Relaxed point defects in InSc3 (P63/mmc)

Each is one defect in a periodic cell, named by the atoms that it adds and removes. Nearby atoms may have rearranged, and its site needn't be the most stable one. Unless it was free, the lattice is the bulk crystal's, which may come from another functional.

One Sc vacancy (In12Sc35, net moment 19.1 μB), relaxed in r2SCAN:
47
Lattice="0 0 10.4306 9.6027 5.5441 0 -9.6027 5.5441 0" pbc="T T T"
Sc -1.635 0.965 1.304
Sc 1.639 1.159 1.304
Sc -3.259 3.731 1.304
In -0.099 3.725 1.304
In -6.402 3.781 1.304
Sc -1.566 6.509 1.304
Sc 1.619 6.515 1.304
Sc 4.783 6.515 1.304
Sc -4.84 6.703 1.304
In -3.102 9.269 1.304
Sc 0.058 9.275 1.304
Sc 1.63 4.546 3.793
Sc 4.772 4.546 3.793
Sc -0.038 1.886 3.931
Sc -7.973 4.646 3.898
Sc -4.831 4.646 3.898
Sc -1.552 4.633 3.915
Sc 7.954 4.633 3.915
Sc -3.163 7.43 3.931
In 0.024 7.402 3.905
Sc 3.201 7.441 3.923
In 6.378 7.402 3.905
In -6.402 7.379 3.956
Sc -1.621 0.962 6.519
Sc -3.213 3.666 6.519
In 0.014 3.707 6.519
Sc 3.201 3.687 6.519
In 6.387 3.707 6.519
Sc 1.56 6.442 6.519
Sc 4.842 6.442 6.519
Sc -7.982 6.47 6.519
Sc -4.822 6.47 6.519
Sc -1.58 6.506 6.519
Sc 0.012 9.21 6.519
In 3.201 9.231 6.519
Sc -0.038 1.886 9.107
Sc -7.973 4.646 9.14
Sc -4.831 4.646 9.14
Sc -1.552 4.633 9.123
Sc 7.954 4.633 9.123
In -6.402 7.379 9.082
Sc -3.163 7.43 9.107
In 0.024 7.402 9.134
Sc 3.201 7.441 9.116
In 6.378 7.402 9.134
Sc 1.63 4.546 9.245
Sc 4.772 4.546 9.245

One In vacancy (In11Sc36, net moment 24.9 μB), relaxed in r2SCAN:
47
Lattice="0 0 10.4306 9.6027 5.5441 0 -9.6027 5.5441 0" pbc="T T T"
In -6.402 3.696 1.304
Sc -3.221 3.681 1.304
Sc 3.221 3.681 1.304
In 6.402 3.696 1.304
Sc -7.979 6.459 1.304
Sc -4.841 6.491 1.304
Sc -1.597 6.493 1.304
Sc 1.597 6.493 1.304
Sc 4.841 6.491 1.304
Sc 7.979 6.459 1.304
Sc 0 9.195 1.304
In -3.181 1.86 3.902
Sc 0 1.869 3.926
In 3.181 1.86 3.902
Sc -4.829 4.609 3.909
Sc -1.583 4.61 3.926
Sc 1.583 4.61 3.926
Sc 4.829 4.609 3.909
Sc -3.205 7.422 3.909
In 0 7.369 3.902
Sc 3.205 7.422 3.909
Sc -1.624 10.146 3.909
Sc 1.624 10.146 3.909
Sc -1.622 0.937 6.519
Sc 1.622 0.937 6.519
In -6.402 3.696 6.519
Sc -3.201 3.671 6.519
In 0 3.696 6.519
Sc 3.201 3.671 6.519
In 6.402 3.696 6.519
Sc -4.83 6.484 6.519
Sc -1.579 6.481 6.519
Sc 1.579 6.481 6.519
Sc 4.83 6.484 6.519
Sc 0 9.208 6.519
In -3.181 1.86 9.136
Sc 0 1.869 9.112
In 3.181 1.86 9.136
Sc -4.829 4.609 9.129
Sc -1.583 4.61 9.112
Sc 1.583 4.61 9.112
Sc 4.829 4.609 9.129
Sc -3.205 7.422 9.129
In 0 7.369 9.136
Sc 3.205 7.422 9.129
Sc -1.624 10.146 9.129
Sc 1.624 10.146 9.129
